Relaxed structures: Fm-3m Au(100) on Cmc21 Ag2GeS3(110)

5 cells of Au(100) on 1 of Ag2GeS3(110), with [031] along [001]; the film is strained by +4.9% and −1.1% in the plane and −3.2% along its normal. The learned potential PET-MAD placed the film on the substrate, for up to three pairs of terminations. DFT then relaxed up to 6 Å on each side of the interface, with the rest of the substrate held and the rest of the film rigid, and the same atoms of each slab alone.

The interface (16 Ag, 30 Au, 8 Ge and 24 S atoms), relaxed in r2SCAN+rVV10:
78
Lattice="6.4303 0 0 0 6.8199 0 0 0 48" pbc="T T F"
S 1.047 5.343 6.722
S 3.907 2.997 6.842
Ge 2.972 4.814 7.451
Ag 6.252 3.343 7.653
S 3.999 6.16 8.788
Ag 3.219 1.787 8.974
Ag 0.101 5.963 9.031
S 0.703 1.652 9.271
Ag 3.211 4.986 10.878
Ge 0.177 2.712 11.098
S 4.262 2.639 11.2
S 0.716 4.818 11.191
S 1.06 1.642 12.916
Ge 3.397 1.574 13.03
S 3.93 6.287 12.957
Ag 6.422 6.16 13.256
S 3.93 2.637 14.85
Ag 3.207 5.096 15.037
Ag 6.422 2.433 15.104
S 0.715 4.892 15.291
Ag 3.207 1.369 16.885
Ge 0.181 5.955 17.111
S 0.715 1.242 17.185
S 4.275 5.887 17.225
S 1.06 4.874 18.921
S 3.93 2.7 18.962
Ge 3.397 4.806 19.035
Ag 6.422 2.572 19.261
S 3.93 5.869 20.855
Ag 3.207 1.508 21.042
Ag 6.422 5.666 21.109
S 0.715 1.305 21.297
Ag 3.207 4.602 22.89
Ge 0.181 2.368 23.116
S 4.275 2.3 23.23
S 0.715 4.475 23.19
S 1.069 1.28 24.911
S 3.931 5.939 24.962
Ge 3.406 1.228 25.051
Ag 6.405 5.817 25.272
S 3.909 2.273 26.905
Ag 6.409 2.227 27.024
S 0.869 4.575 27.216
Ag 3.362 4.861 27.153
Ag 3.285 0.833 28.852
S 0.717 0.895 29.021
Ge 0.368 5.476 29.16
S 4.509 5.192 29.343
Au 6.228 1.107 31.273
Au 2.479 2.206 31.34
Au 4.914 3.57 31.258
Au 1.25 4.751 31.288
Au 3.664 6.418 31.329
Au 5.68 5.676 33.246
Au 1.771 0.182 33.266
Au 4.408 1.58 33.293
Au 0.499 2.966 33.341
Au 3.089 4.314 33.334
Au 6.318 0.894 35.284
Au 2.461 2.244 35.284
Au 5.011 3.648 35.301
Au 1.161 4.999 35.3
Au 3.741 6.378 35.27
Au 1.809 0.223 37.27
Au 4.381 1.587 37.27
Au 0.523 2.951 37.27
Au 3.095 4.314 37.27
Au 5.667 5.678 37.27
Au 6.307 0.897 39.276
Au 2.449 2.261 39.276
Au 5.021 3.625 39.276
Au 1.163 4.989 39.276
Au 3.735 6.353 39.276
Au 1.807 0.217 41.242
Au 4.379 1.581 41.242
Au 0.521 2.945 41.242
Au 3.093 4.309 41.242
Au 5.665 5.673 41.242

The slab of Cmc21 Ag2GeS3(110) alone (16 Ag, 8 Ge and 24 S atoms), relaxed in r2SCAN+rVV10:
48
Lattice="6.4303 0 0 0 6.8199 0 0 0 35.84" pbc="T T F"
S 1.047 5.343 6.571
S 3.907 2.997 6.691
Ge 2.972 4.814 7.3
Ag 6.252 3.343 7.502
S 3.999 6.16 8.637
Ag 3.219 1.787 8.823
Ag 0.101 5.963 8.88
S 0.703 1.652 9.12
Ag 3.211 4.986 10.727
Ge 0.177 2.712 10.947
S 4.262 2.639 11.049
S 0.716 4.818 11.04
S 1.06 1.642 12.765
S 3.93 6.287 12.806
Ge 3.397 1.574 12.879
Ag 6.422 6.16 13.105
S 3.93 2.637 14.699
Ag 3.207 5.096 14.886
Ag 6.422 2.433 14.953
S 0.715 4.892 15.14
Ag 3.207 1.369 16.734
S 0.715 1.242 17.034
Ge 0.181 5.955 16.96
S 4.275 5.887 17.074
S 3.93 2.7 18.811
S 1.06 4.874 18.77
Ge 3.397 4.806 18.884
Ag 6.422 2.572 19.11
S 3.93 5.869 20.704
Ag 3.207 1.508 20.891
Ag 6.422 5.666 20.959
S 0.715 1.305 21.146
Ag 3.207 4.602 22.739
Ge 0.181 2.368 22.965
S 0.715 4.475 23.039
S 4.275 2.3 23.079
S 1.058 1.305 24.793
S 3.934 5.941 24.808
Ge 3.4 1.231 24.893
Ag 6.429 5.768 25.121
S 3.925 2.277 26.731
Ag 0.009 2.16 27.028
Ag 3.353 4.775 26.973
S 0.813 4.595 27.194
Ag 3.049 0.551 28.329
Ge 6.207 5.957 28.518
S 0.713 0.948 29.142
S 4.291 5.412 29.262

The strained slab of Fm-3m Au(100) alone (30 Au atoms), relaxed in r2SCAN+rVV10:
30
Lattice="6.4303 0 0 0 6.8199 0 0 0 23.04" pbc="T T F"
Au 6.326 0.914 6.553
Au 2.465 2.284 6.551
Au 5.045 3.637 6.551
Au 1.185 5.006 6.552
Au 3.755 6.37 6.553
Au 1.819 0.229 8.519
Au 4.392 1.593 8.519
Au 0.538 2.958 8.524
Au 3.112 4.321 8.521
Au 5.681 5.683 8.519
Au 6.319 0.905 10.523
Au 2.461 2.268 10.524
Au 5.034 3.632 10.524
Au 1.177 4.999 10.522
Au 3.749 6.363 10.523
Au 1.819 0.219 12.517
Au 4.391 1.583 12.517
Au 0.533 2.947 12.517
Au 3.105 4.311 12.517
Au 5.677 5.675 12.517
Au 6.317 0.894 14.523
Au 2.459 2.258 14.523
Au 5.031 3.622 14.523
Au 1.173 4.986 14.523
Au 3.745 6.35 14.523
Au 1.817 0.214 16.489
Au 4.39 1.578 16.489
Au 0.531 2.942 16.489
Au 3.103 4.306 16.489
Au 5.676 5.67 16.489
